Relaxed point defects in YScO3 (Ibca)

Each is one defect in a periodic cell, named by the atoms that it adds and removes. Nearby atoms may have rearranged, and its site needn't be the most stable one. Unless it was free, the lattice is the bulk crystal's, which may come from another functional.

One interstitial Cl atom (ClO48Sc16Y16, charge +3), loosely relaxed in r2SCAN:
81
Lattice="-10.1873 0 0 0 -10.2126 0 0 0 10.2933" pbc="T T T"
Y -7.616 -4.746 0.002
Y -10.125 -7.584 0.34
Y -5.056 -2.548 0.348
O -1.609 -8.837 1.169
O -8.547 -6.315 1.231
O -3.473 -3.822 1.223
O -1.355 -1.437 1.21
O -6.669 -1.235 1.204
O -6.269 -8.654 1.301
O -3.938 -6.611 1.308
O -9.093 -3.529 1.308
O -1.138 -6.107 1.619
O -9.018 -9.093 1.663
O -6.264 -3.973 1.662
Cl -3.113 -0.013 2.097
O -4.057 -1.295 2.386
Sc -2.391 -7.399 2.548
Sc -0.339 -10.202 2.605
Sc -7.662 -7.609 2.582
Sc -9.742 -5.097 2.591
Sc -4.75 -5.106 2.575
Sc -7.658 -2.589 2.58
Sc -5.858 -0.004 2.61
Sc -2.422 -2.801 2.676
O -3.905 -9.151 3.08
O -6.285 -6.21 3.493
O -9.013 -1.098 3.476
O -1.147 -4.105 3.56
O -1.168 -8.707 3.867
O -9.073 -6.656 3.864
O -8.558 -3.873 3.928
O -3.949 -3.649 3.878
O -6.31 -1.577 3.89
O -6.686 -8.966 3.968
O -3.48 -6.43 3.967
O -1.569 -1.344 3.987
Y -5.131 -7.62 4.829
Y -10.147 -2.596 4.833
Y -7.634 -5.43 5.173
Y -2.558 -4.825 5.213
Y -7.655 -0.352 5.201
Y -2.41 -9.973 5.311
Y -10.167 -7.661 5.528
Y -5.089 -2.568 5.51
O -3.96 -8.738 6.322
O -8.567 -8.964 6.365
O -6.185 -6.649 6.439
O -1.572 -6.372 6.359
O -6.686 -3.862 6.385
O -9.022 -1.57 6.445
O -3.503 -1.274 6.417
O -1.119 -3.602 6.453
O -8.984 -6.214 6.817
O -3.907 -4.005 6.828
O -6.269 -1.115 6.83
O -1.169 -9.115 6.897
Sc -4.752 -10.199 7.712
Sc -7.634 -7.641 7.731
Sc -2.571 -7.571 7.694
Sc -5.476 -5.092 7.732
Sc -0.344 -5.115 7.732
Sc -7.614 -2.558 7.741
Sc -2.532 -2.629 7.699
Sc -9.704 -0.014 7.69
O -1.068 -1.209 8.443
O -6.288 -9.084 8.634
O -3.918 -6.187 8.623
O -8.983 -3.998 8.653
O -3.538 -8.877 8.992
O -9.08 -8.672 9.004
O -1.138 -6.651 8.994
O -6.152 -3.532 9.034
O -6.699 -6.331 9.084
O -1.587 -3.862 9.083
O -3.866 -1.413 9.136
O -8.575 -1.255 9.099
Y -2.235 -0.107 9.82
Y -5.105 -7.634 9.947
Y -10.181 -2.583 9.921
Y -2.562 -5.407 10.249
Y -7.657 -9.869 10.259

One interstitial Cl atom (ClO48Sc16Y16, atomic moments summing to 0.9 μB), loosely relaxed in r2SCAN:
81
Lattice="-10.1873 0 0 0 -10.2126 0 0 0 10.2933" pbc="T T T"
Y -2.534 -5.433 0.031
Y -2.56 -0.383 0.002
Y -7.662 -4.865 0.081
Y -0.023 -7.734 0.364
Y -5.078 -2.644 0.478
O -1.631 -8.999 1.225
O -6.197 -8.738 1.2
O -8.644 -6.412 1.195
O -6.735 -1.303 1.206
O -3.982 -6.676 1.304
O -3.479 -3.942 1.336
O -9.114 -3.644 1.307
O -1.155 -1.569 1.326
O -8.997 -9.182 1.592
O -1.204 -6.26 1.674
O -6.305 -4.085 1.707
O -3.937 -1.144 1.705
Sc -7.65 -7.686 2.501
Sc -5.514 -0.062 2.543
Sc -0.391 -0.024 2.547
Sc -2.571 -7.684 2.582
Sc -4.707 -5.156 2.633
Sc -9.854 -5.148 2.592
Sc -7.674 -2.59 2.579
Sc -2.578 -2.571 2.626
O -9.054 -1.156 3.424
O -3.913 -9.146 3.459
O -6.286 -6.283 3.467
O -1.224 -4.032 3.508
O -6.783 -8.991 3.754
O -9.039 -6.662 3.839
O -6.292 -1.658 3.799
O -1.093 -8.686 3.851
O -8.63 -3.895 3.936
O -4.004 -3.522 3.941
O -3.525 -6.377 3.958
O -1.619 -1.264 3.963
Y -5.16 -7.796 4.748
Y -0.018 -2.586 4.761
Y -7.684 -0.271 5.017
Y -2.515 -9.87 5.129
Y -7.593 -5.411 5.105
Y -2.581 -4.795 5.179
Y -10.162 -7.647 5.495
Y -5.059 -2.372 5.544
O -5.742 -0.144 5.92
O -8.582 -8.956 6.329
O -6.711 -3.736 6.347
O -3.765 -8.407 6.364
O -6.187 -6.633 6.401
O -1.55 -6.341 6.373
O -1.055 -3.611 6.441
O -8.993 -1.563 6.409
O -3.371 -1.167 6.529
O -1.141 -9.108 6.8
O -8.959 -6.178 6.768
O -3.91 -3.957 6.796
Sc -4.622 -9.851 7.474
Sc -7.646 -7.636 7.684
Sc -2.433 -7.634 7.741
Sc -5.386 -5.152 7.668
Sc -0.381 -5.154 7.724
Sc -7.951 -2.776 7.706
Sc -9.809 -0.009 7.725
Sc -2.476 -2.58 7.76
Cl -5.977 -1.497 8.36
O -6.266 -8.991 8.535
O -3.862 -6.206 8.64
O -1.154 -1.096 8.65
O -9.02 -4.107 8.711
O -3.467 -8.99 9.049
O -9.049 -8.704 8.979
O -1.083 -6.669 9.028
O -6.688 -6.367 9.08
O -1.517 -3.948 9.086
O -6.161 -3.816 9.073
O -8.7 -1.327 9.081
O -3.602 -2.028 9.308
Y -5.07 -7.659 9.917
Y -0.056 -2.588 10.002
Y -7.605 -9.958 10.211

One interstitial Cl atom (ClO48Sc16Y16, charge +2, atomic moments summing to 0.9 μB), loosely relaxed in r2SCAN:
81
Lattice="-10.1873 0 0 0 -10.2126 0 0 0 10.2933" pbc="T T T"
Y -2.548 -5.397 0
Y 0 -7.641 0.352
Y -5.115 -2.504 0.392
O -1.583 -8.941 1.224
O -6.283 -8.449 1.195
O -8.605 -6.339 1.233
O -3.974 -6.651 1.279
O -3.517 -3.822 1.271
O -9.129 -3.601 1.27
O -1.059 -1.535 1.287
O -6.696 -1.127 1.297
O -6.335 -3.995 1.645
O -8.997 -9.081 1.668
O -1.192 -6.177 1.652
O -3.812 -0.986 1.654
Sc -5.344 -9.738 2.347
Sc -4.781 -5.173 2.517
Sc -7.827 -2.603 2.487
Sc -2.35 -2.574 2.512
Sc -0.356 -10.164 2.583
Sc -7.707 -7.613 2.584
Sc -2.482 -7.59 2.576
Sc -9.829 -5.128 2.585
Cl -5.074 -1.78 3.222
O -3.841 -8.967 3.454
O -6.3 -6.235 3.495
O -1.21 -3.993 3.505
O -8.979 -1.097 3.496
O -6.58 -9.067 3.851
O -1.093 -8.652 3.865
O -9.066 -6.64 3.874
O -3.501 -6.274 3.937
O -8.664 -3.874 3.915
O -1.599 -1.248 3.918
O -4.032 -3.708 3.974
O -6.46 -2.213 4.125
Y -5.076 -7.619 4.816
Y -10.185 -2.528 4.817
Y -2.525 -9.876 5.141
Y -7.627 -5.387 5.155
Y -2.477 -4.809 5.229
Y -7.618 -0.332 5.161
Y -10.151 -7.67 5.528
Y -5.016 -2.619 5.828
O -8.529 -8.973 6.327
O -3.946 -8.664 6.431
O -6.203 -6.64 6.44
O -1.559 -6.365 6.37
O -9.027 -1.532 6.443
O -3.414 -1.236 6.415
O -6.686 -3.895 6.468
O -1.069 -3.571 6.472
O -1.158 -9.116 6.8
O -8.973 -6.21 6.811
O -6.24 -1.08 6.814
O -3.828 -4.041 6.909
Sc -9.78 -10.2 7.708
Sc -4.675 -10.18 7.743
Sc -2.503 -7.659 7.727
Sc -7.624 -7.649 7.704
Sc -0.33 -5.11 7.746
Sc -5.479 -5.127 7.765
Sc -7.639 -2.551 7.759
Sc -2.469 -2.534 7.773
O -6.258 -9.095 8.625
O -3.871 -6.202 8.619
O -8.968 -3.989 8.632
O -1.139 -1.089 8.632
O -9.069 -8.656 8.981
O -1.113 -6.623 9.009
O -6.185 -3.54 9.043
O -3.943 -1.528 9.035
O -3.455 -8.955 9.076
O -6.69 -6.335 9.059
O -1.563 -3.842 9.114
O -8.547 -1.232 9.094
Y -5.061 -7.615 9.841
Y -10.149 -2.54 9.899
Y -7.651 -9.844 10.278
Y -7.639 -4.797 10.286
Y -2.475 -0.295 10.26

One interstitial Ni atom (NiO48Sc16Y16, charge +2, atomic moments summing to 2 μB), loosely relaxed in r2SCAN:
81
Lattice="-10.1873 0 0 0 -10.2126 0 0 0 10.2933" pbc="T T T"
Y -0.02 -7.642 0.352
Y -5.102 -2.537 0.352
O -1.77 -8.903 1.193
O -8.606 -6.342 1.204
O -3.509 -3.852 1.196
O -6.694 -1.237 1.232
O -6.204 -8.658 1.284
O -3.98 -6.614 1.3
O -9.075 -3.543 1.308
O -1.107 -1.362 1.357
O -8.947 -9.074 1.603
O -3.871 -1.045 1.647
O -1.197 -6.177 1.655
O -6.288 -3.995 1.664
Sc -2.542 -7.474 2.55
Sc -5.565 -10.212 2.573
Ni -2.51 -10.21 2.57
Sc -7.602 -7.611 2.558
Sc -9.784 -5.106 2.574
Sc -4.759 -5.106 2.574
Sc -2.537 -2.738 2.605
Sc -7.601 -2.599 2.593
Sc -0.041 -0.001 2.576
O -3.868 -9.163 3.498
O -6.289 -6.213 3.485
O -1.196 -4.032 3.498
O -8.943 -1.135 3.545
O -1.107 -8.84 3.788
O -9.074 -6.666 3.84
O -3.976 -3.592 3.85
O -6.693 -8.973 3.917
O -8.604 -3.869 3.945
O -6.2 -1.553 3.863
O -3.513 -6.351 3.954
O -1.756 -1.297 3.952
Y -5.101 -7.672 4.793
Y -0.013 -2.568 4.796
Y -7.649 -5.439 5.159
Y -2.558 -4.801 5.189
Y -7.599 -0.332 5.198
Y -2.515 -9.884 5.331
Y -10.177 -7.668 5.498
Y -5.092 -2.559 5.528
O -1.594 -6.371 6.346
O -8.58 -8.965 6.357
O -3.986 -8.669 6.439
O -6.21 -6.652 6.426
O -6.698 -3.867 6.367
O -1.12 -3.578 6.439
O -9.068 -1.545 6.431
O -3.501 -1.257 6.396
O -9.011 -6.22 6.797
O -3.905 -4.01 6.812
O -6.282 -1.12 6.827
O -1.16 -9.082 6.857
Sc -4.747 -10.211 7.719
Sc -7.645 -7.645 7.717
Sc -2.552 -7.618 7.726
Sc -5.485 -5.106 7.721
Sc -0.36 -5.104 7.722
Sc -7.644 -2.565 7.725
Sc -2.552 -2.593 7.715
Sc -9.773 0.001 7.722
O -6.283 -9.089 8.614
O -3.903 -6.201 8.628
O -9.01 -3.988 8.646
O -1.163 -1.129 8.583
O -3.504 -8.953 9.042
O -9.069 -8.665 9.013
O -1.121 -6.629 9.001
O -6.21 -3.559 9.015
O -3.986 -1.539 8.999
O -6.699 -6.343 9.075
O -1.594 -3.839 9.097
O -8.581 -1.247 9.085
Y -5.092 -7.65 9.914
Y -10.179 -2.539 9.944
Y -2.515 -0.321 10.108
Y -7.6 -9.881 10.243
Y -2.561 -5.41 10.255
Y -7.647 -4.771 10.284

One interstitial Ni atom (NiO48Sc16Y16, charge +4), loosely relaxed in r2SCAN:
81
Lattice="-10.1873 0 0 0 -10.2126 0 0 0 10.2933" pbc="T T T"
Y -10.184 -7.609 0.344
Y -5.118 -2.548 0.323
O -1.999 -8.901 1.231
O -8.619 -6.319 1.212
O -3.535 -3.823 1.185
O -6.163 -8.649 1.295
O -4.01 -6.562 1.306
O -9.094 -3.497 1.33
O -6.634 -1.217 1.255
O -1.133 -1.143 1.514
O -8.89 -9.028 1.562
O -1.21 -6.185 1.652
O -6.306 -3.99 1.667
O -3.714 -0.972 1.732
Sc -2.613 -7.398 2.525
Sc -10.014 -10.203 2.585
Sc -5.539 -10.203 2.585
Ni -2.35 -10.204 2.582
Sc -7.561 -7.583 2.551
Sc -9.792 -5.097 2.583
Sc -4.808 -5.098 2.584
Sc -2.611 -2.795 2.642
Sc -7.562 -2.61 2.621
O -3.713 -9.225 3.436
O -6.305 -6.204 3.504
O -1.21 -4.01 3.518
O -8.89 -1.164 3.605
O -1.135 -9.045 3.651
O -9.094 -6.698 3.838
O -6.634 -8.978 3.915
O -4.008 -3.631 3.861
O -6.163 -1.546 3.873
O -1.991 -1.292 3.935
O -3.536 -6.371 3.983
O -8.62 -3.877 3.957
Y -5.116 -7.648 4.845
Y -10.18 -2.582 4.822
Y -7.653 -5.429 5.176
Y -2.571 -4.811 5.214
Y -7.552 -0.327 5.238
Y -2.518 -9.897 5.399
Y -10.147 -7.653 5.539
Y -5.075 -2.56 5.547
O -1.577 -6.369 6.347
O -8.558 -8.953 6.362
O -3.991 -8.679 6.43
O -6.207 -6.642 6.434
O -6.691 -3.862 6.375
O -1.123 -3.57 6.448
O -9.055 -1.54 6.44
O -3.489 -1.258 6.44
O -9.018 -6.223 6.804
O -3.891 -4.001 6.838
O -1.136 -9.076 6.853
O -6.265 -1.129 6.853
Sc -9.749 -10.204 7.731
Sc -4.751 -10.205 7.73
Sc -7.633 -7.637 7.739
Sc -2.544 -7.591 7.732
Sc -5.481 -5.098 7.728
Sc -0.361 -5.097 7.731
Sc -7.634 -2.556 7.722
Sc -2.545 -2.602 7.729
O -6.265 -9.066 8.606
O -3.891 -6.192 8.623
O -1.136 -1.12 8.609
O -9.017 -3.971 8.657
O -3.49 -8.937 9.019
O -9.054 -8.654 9.023
O -1.123 -6.624 9.013
O -6.206 -3.555 9.025
O -3.992 -1.516 9.033
O -6.691 -6.331 9.086
O -1.578 -3.825 9.113
O -8.558 -1.242 9.1
Y -5.076 -7.634 9.913
Y -10.146 -2.543 9.923
Y -2.519 -0.3 10.061
Y -7.549 -9.87 10.222
Y -2.57 -5.383 10.247
Y -7.651 -4.765 10.287

One interstitial Ni atom (NiO48Sc16Y16), loosely relaxed in r2SCAN:
81
Lattice="-10.1873 0 0 0 -10.2126 0 0 0 10.2933" pbc="T T T"
Y -7.634 -9.866 0.001
Y -7.638 -4.763 0.013
Y -2.525 -0.297 0.006
Y 0.001 -7.635 0.376
Y -5.081 -2.534 0.367
O -1.587 -8.938 1.222
O -8.586 -6.331 1.229
O -3.449 -3.853 1.202
O -6.713 -1.223 1.223
O -6.248 -8.596 1.282
O -3.972 -6.641 1.291
O -9.077 -3.555 1.308
O -1.046 -1.483 1.27
O -6.277 -4.007 1.648
O -3.893 -1.003 1.623
O -8.988 -9.079 1.669
O -1.179 -6.183 1.663
Sc -2.334 -2.606 2.513
Sc -0.34 -10.182 2.592
Sc -5.521 -10.084 2.585
Sc -7.651 -7.625 2.584
Sc -2.539 -7.635 2.582
Sc -9.793 -5.108 2.59
Sc -4.723 -5.117 2.573
Sc -7.647 -2.536 2.576
Ni -4.517 -2.037 3.069
O -3.912 -9.038 3.47
O -6.279 -6.197 3.496
O -1.156 -4.03 3.546
O -8.963 -1.088 3.502
O -1.122 -8.662 3.863
O -9.068 -6.638 3.874
O -3.472 -6.336 3.944
O -8.562 -3.854 3.94
O -6.237 -1.554 3.917
O -1.507 -1.245 3.93
O -6.705 -8.928 3.956
O -4.065 -3.653 3.956
Y -5.075 -7.627 4.794
Y -10.146 -2.55 4.812
Y -2.578 -9.924 5.095
Y -7.632 -5.422 5.161
Y -2.554 -4.768 5.186
Y -7.627 -0.312 5.175
Y -0.011 -7.657 5.527
Y -5.094 -2.546 5.663
O -8.583 -8.952 6.37
O -3.971 -8.676 6.43
O -1.602 -6.344 6.371
O -6.717 -3.861 6.407
O -3.462 -1.237 6.411
O -6.207 -6.636 6.452
O -1.103 -3.558 6.459
O -9.055 -1.524 6.457
O -1.199 -9.121 6.788
O -8.996 -6.204 6.816
O -3.891 -3.992 6.882
O -6.282 -1.083 6.86
Sc -9.812 -10.195 7.722
Sc -4.693 -10.192 7.74
Sc -2.542 -7.668 7.707
Sc -7.641 -7.648 7.73
Sc -5.477 -5.11 7.748
Sc -0.371 -5.105 7.735
Sc -7.643 -2.542 7.754
Sc -2.519 -2.539 7.753
O -6.274 -9.09 8.639
O -3.905 -6.216 8.631
O -8.985 -3.992 8.636
O -1.172 -1.094 8.642
O -9.072 -8.659 9.01
O -1.113 -6.648 9
O -6.205 -3.552 9.021
O -3.957 -1.522 9.021
O -3.478 -8.954 9.078
O -6.698 -6.339 9.092
O -1.578 -3.855 9.099
O -8.581 -1.226 9.088
Y -5.088 -7.651 9.921
Y -10.162 -2.543 9.919
Y -2.542 -5.436 10.287

One interstitial Ni atom (NiO48Sc16Y16, charge -2), loosely relaxed in r2SCAN:
81
Lattice="-10.1873 0 0 0 -10.2126 0 0 0 10.2933" pbc="T T T"
Y -7.649 -9.895 0.026
Y -2.536 -0.295 0.021
Y -10.181 -7.651 0.377
Y -5.076 -2.53 0.35
O -1.573 -8.955 1.216
O -3.957 -6.661 1.217
O -8.578 -6.358 1.208
O -3.443 -3.836 1.168
O -6.69 -1.253 1.235
O -6.19 -8.697 1.289
O -9.045 -3.567 1.309
O -1.076 -1.496 1.303
O -1.184 -6.186 1.621
O -6.244 -3.988 1.638
O -8.993 -9.11 1.67
O -3.891 -1.082 1.655
Sc -4.649 -5.077 2.446
Sc -0.344 -10.209 2.59
Sc -7.618 -7.661 2.58
Sc -2.539 -7.651 2.561
Sc -9.8 -5.11 2.58
Sc -7.601 -2.579 2.606
Sc -2.496 -2.551 2.589
Sc -5.467 -0.018 2.591
O -6.272 -6.286 3.335
O -3.897 -9.117 3.476
O -1.154 -4.009 3.49
O -8.971 -1.121 3.5
O -3.842 -3.368 3.838
O -6.71 -9.004 3.936
O -1.111 -8.673 3.853
O -9.073 -6.663 3.855
O -3.376 -6.352 3.855
O -8.574 -3.879 3.932
O -6.213 -1.557 3.885
O -1.538 -1.237 3.945
Ni -5.128 -5.206 4.719
Y -5.095 -7.694 4.802
Y -10.163 -2.577 4.794
Y -2.551 -9.906 5.131
Y -7.628 -5.446 5.173
Y -2.607 -4.741 5.225
Y -7.639 -0.338 5.181
Y -0.018 -7.645 5.517
Y -5.148 -2.659 5.555
O -8.643 -8.986 6.367
O -3.966 -8.688 6.434
O -1.617 -6.339 6.366
O -3.499 -1.231 6.352
O -6.387 -6.913 6.462
O -6.92 -3.848 6.501
O -1.105 -3.544 6.458
O -9.098 -1.522 6.462
O -1.208 -9.112 6.793
O -9.052 -6.22 6.85
O -6.29 -1.112 6.832
O -3.873 -3.829 7.104
Sc -5.436 -5.154 7.54
Sc -7.707 -7.67 7.747
Sc -2.558 -7.664 7.7
Sc -0.375 -5.085 7.731
Sc -2.537 -2.495 7.735
Sc -9.834 -0.002 7.734
Sc -4.719 -0.013 7.712
Sc -7.638 -2.538 7.792
O -3.91 -6.252 8.569
O -6.298 -9.152 8.665
O -9.019 -4.008 8.69
O -1.179 -1.064 8.687
O -9.115 -8.711 9.037
O -1.114 -6.652 8.995
O -6.228 -3.515 9.041
O -3.972 -1.472 9.025
O -3.481 -8.952 9.079
O -6.714 -6.368 9.078
O -1.577 -3.84 9.102
O -8.619 -1.233 9.13
Y -5.114 -7.666 9.887
Y -10.184 -2.549 9.962
Y -2.551 -5.439 10.228
Y -7.611 -4.778 10.28

One interstitial Ni atom (NiO48Sc16Y16, charge -4), relaxed in r2SCAN:
81
Lattice="-10.1873 0 0 0 -10.2126 0 0 0 10.2933" pbc="T T T"
Y -2.584 -5.438 0.017
Y -7.573 -4.789 0.046
Y -7.806 -9.845 0.071
Y -0.088 -7.764 0.386
Y -5.052 -2.307 0.477
O -4.558 -10.135 0.747
O -8.659 -6.314 1.23
O -3.535 -3.852 1.228
O -1.728 -8.986 1.322
O -6.497 -8.447 1.302
O -3.997 -6.652 1.325
O -9.08 -3.584 1.313
O -1.222 -1.691 1.319
O -6.889 -1.229 1.28
O -1.223 -6.211 1.668
O -6.268 -3.946 1.694
O -9.069 -9 1.864
Sc -5.774 -10.101 2.521
Ni -3.652 -0.602 2.481
Sc -0.376 -0.103 2.522
Sc -2.546 -7.653 2.627
Sc -7.76 -7.585 2.616
Sc -9.828 -5.12 2.585
Sc -4.747 -5.105 2.578
Sc -7.678 -2.566 2.628
Sc -2.494 -2.683 2.676
O -3.969 -9.016 3.426
O -6.304 -6.169 3.54
O -8.992 -1.134 3.514
O -1.139 -4.129 3.635
O -1.155 -8.679 3.908
O -9.126 -6.595 3.927
O -3.983 -3.744 3.918
O -6.363 -1.608 3.926
O -6.792 -8.918 4.006
O -3.5 -6.392 3.997
O -8.565 -3.905 3.959
O -1.385 -1.327 4.044
Y -5.114 -7.667 4.789
Y -10.124 -2.627 4.886
Y -2.603 -10.007 5.025
Y -7.623 -5.428 5.213
Y -2.533 -4.859 5.217
Y -7.67 -0.354 5.212
Y -5.028 -2.531 5.429
Y -10.167 -7.721 5.554
O -8.554 -8.969 6.427
O -3.99 -8.75 6.368
O -1.548 -6.405 6.384
O -6.632 -3.867 6.379
O -3.436 -1.309 6.392
O -6.146 -6.621 6.471
O -1.066 -3.679 6.498
O -8.997 -1.616 6.475
O -1.17 -9.139 6.83
O -8.964 -6.214 6.839
O -3.883 -4.056 6.828
O -6.212 -1.124 6.791
Sc -2.52 -7.708 7.695
Sc -7.554 -2.555 7.744
Sc -4.652 -0.062 7.72
Sc -7.529 -7.675 7.788
Sc -5.415 -5.127 7.799
Sc -0.321 -5.142 7.797
Sc -2.511 -2.63 7.761
Sc -9.84 -10.154 7.877
O -1.143 -1.286 8.464
O -6.24 -9.148 8.614
O -3.884 -6.302 8.671
O -8.932 -4.01 8.676
O -3.376 -9.037 8.917
O -8.927 -8.448 9.039
O -1.136 -6.677 9.029
O -3.881 -1.66 8.997
O -8.431 -1.242 9.028
O -6.135 -3.546 9.081
O -6.592 -6.37 9.157
O -1.533 -3.911 9.151
Y -10.107 -2.476 9.946
Y -4.993 -7.942 10.059
Y -2.414 -0.32 10.198

One interstitial Ni atom (NiO48Sc16Y16, charge -3, atomic moments summing to 0.7 μB), loosely relaxed in r2SCAN:
81
Lattice="-10.1873 0 0 0 -10.2126 0 0 0 10.2933" pbc="T T T"
Y -7.629 -9.939 0.027
Y -2.544 -0.309 0.021
Y -10.179 -7.662 0.362
Y -5.073 -2.537 0.357
O -1.553 -8.981 1.192
O -3.948 -6.696 1.225
O -8.586 -6.379 1.181
O -3.455 -3.844 1.197
O -6.196 -8.724 1.272
O -9.039 -3.596 1.311
O -1.068 -1.508 1.294
O -6.679 -1.281 1.263
O -8.995 -9.156 1.635
O -1.177 -6.198 1.599
O -6.243 -4.018 1.584
O -3.883 -1.074 1.654
Sc -2.536 -7.673 2.524
Sc -4.711 -5.088 2.543
Sc -5.464 -10.206 2.599
Sc -7.632 -7.701 2.566
Sc -9.818 -5.117 2.565
Sc -2.495 -2.558 2.588
Sc -0.328 -0.021 2.588
Sc -7.502 -2.667 2.689
O -6.282 -6.384 3.225
O -3.897 -9.089 3.475
O -1.171 -4.016 3.474
O -8.959 -1.13 3.523
O -1.087 -8.697 3.844
O -9.085 -6.684 3.839
O -3.264 -6.377 3.822
O -6.699 -8.975 3.948
O -8.643 -3.91 3.947
O -3.789 -3.296 3.9
O -6.179 -1.476 3.91
O -1.541 -1.225 3.945
Y -5.052 -7.546 4.785
Ni -5.257 -4.871 4.791
Y -10.182 -2.579 4.786
Y -2.558 -9.88 5.119
Y -7.619 -5.466 5.118
Y -2.657 -4.773 5.216
Y -7.643 -0.305 5.175
Y -0.031 -7.643 5.512
Y -5.123 -2.548 5.575
O -8.667 -8.983 6.369
O -3.974 -8.663 6.427
O -6.413 -6.95 6.446
O -1.611 -6.336 6.377
O -3.468 -1.191 6.385
O -6.868 -3.88 6.498
O -1.123 -3.556 6.457
O -9.102 -1.528 6.455
O -1.217 -9.109 6.798
O -9.053 -6.218 6.844
O -6.305 -1.085 6.851
O -3.878 -3.824 7.097
Sc -5.423 -5.191 7.517
Sc -4.714 -10.195 7.723
Sc -7.711 -7.673 7.745
Sc -2.578 -7.647 7.693
Sc -0.385 -5.095 7.729
Sc -2.534 -2.505 7.746
Sc -9.836 -0.014 7.73
Sc -7.638 -2.561 7.782
O -3.912 -6.246 8.6
O -6.299 -9.149 8.67
O -9.021 -4.016 8.672
O -1.172 -1.074 8.695
O -9.111 -8.737 9.037
O -1.121 -6.651 8.999
O -6.25 -3.49 9.043
O -3.977 -1.475 9.025
O -3.489 -8.955 9.08
O -6.706 -6.364 9.061
O -1.582 -3.843 9.115
O -8.619 -1.254 9.121
Y -5.122 -7.668 9.907
Y -10.171 -2.569 9.973
Y -2.56 -5.438 10.264
Y -7.616 -4.786 10.276

One interstitial Ni atom (NiO48Sc16Y16, charge -1, atomic moments summing to 0.7 μB), loosely relaxed in r2SCAN:
81
Lattice="-10.1873 0 0 0 -10.2126 0 0 0 10.2933" pbc="T T T"
Y -7.627 -9.862 0.004
Y -7.635 -4.77 0.011
Y -2.521 -0.291 0.01
Y -10.181 -7.635 0.368
Y -5.077 -2.528 0.406
O -1.578 -8.921 1.206
O -8.582 -6.337 1.227
O -3.454 -3.856 1.212
O -6.718 -1.217 1.229
O -6.253 -8.576 1.274
O -3.968 -6.626 1.276
O -9.096 -3.579 1.296
O -1.038 -1.471 1.272
O -1.17 -6.162 1.635
O -6.298 -4.024 1.638
O -3.882 -1.008 1.602
O -8.982 -9.077 1.664
Sc -2.356 -2.571 2.538
Sc -0.332 -10.179 2.595
Sc -5.504 -10.105 2.615
Sc -7.642 -7.63 2.579
Sc -2.536 -7.61 2.572
Sc -9.804 -5.108 2.587
Sc -4.725 -5.1 2.574
Sc -7.648 -2.547 2.58
Ni -4.47 -1.926 3.194
O -3.916 -8.933 3.376
O -6.29 -6.201 3.496
O -8.963 -1.082 3.501
O -1.168 -4.026 3.555
O -1.148 -8.671 3.857
O -9.078 -6.648 3.873
O -3.463 -6.321 3.945
O -8.587 -3.873 3.936
O -6.336 -1.673 3.927
O -1.445 -1.233 3.933
O -6.702 -8.946 3.958
O -4.101 -3.687 3.956
Y -5.071 -7.615 4.777
Y -10.141 -2.552 4.817
Y -2.692 -9.992 4.989
Y -7.637 -5.422 5.16
Y -2.559 -4.761 5.188
Y -7.62 -0.332 5.177
Y -0.033 -7.686 5.512
Y -5.052 -2.505 5.668
O -8.587 -8.96 6.364
O -3.974 -8.678 6.407
O -6.208 -6.636 6.446
O -1.601 -6.349 6.362
O -6.717 -3.862 6.407
O -1.096 -3.564 6.467
O -9.047 -1.531 6.464
O -3.41 -1.224 6.496
O -1.201 -9.126 6.804
O -9.003 -6.219 6.809
O -3.882 -3.988 6.893
O -6.272 -1.08 6.879
Sc -9.822 -10.196 7.717
Sc -4.674 -10.195 7.748
Sc -7.639 -7.653 7.718
Sc -2.533 -7.695 7.68
Sc -5.475 -5.099 7.746
Sc -0.366 -5.109 7.729
Sc -7.627 -2.545 7.755
Sc -2.515 -2.539 7.782
O -6.271 -9.085 8.636
O -3.908 -6.215 8.622
O -8.981 -3.996 8.634
O -1.162 -1.097 8.658
O -9.067 -8.66 9.003
O -1.11 -6.65 8.99
O -6.198 -3.552 9.029
O -3.956 -1.532 9.047
O -3.479 -8.951 9.072
O -6.703 -6.341 9.082
O -1.557 -3.861 9.113
O -8.572 -1.229 9.094
Y -5.085 -7.643 9.921
Y -10.156 -2.54 9.928
Y -2.55 -5.43 10.278
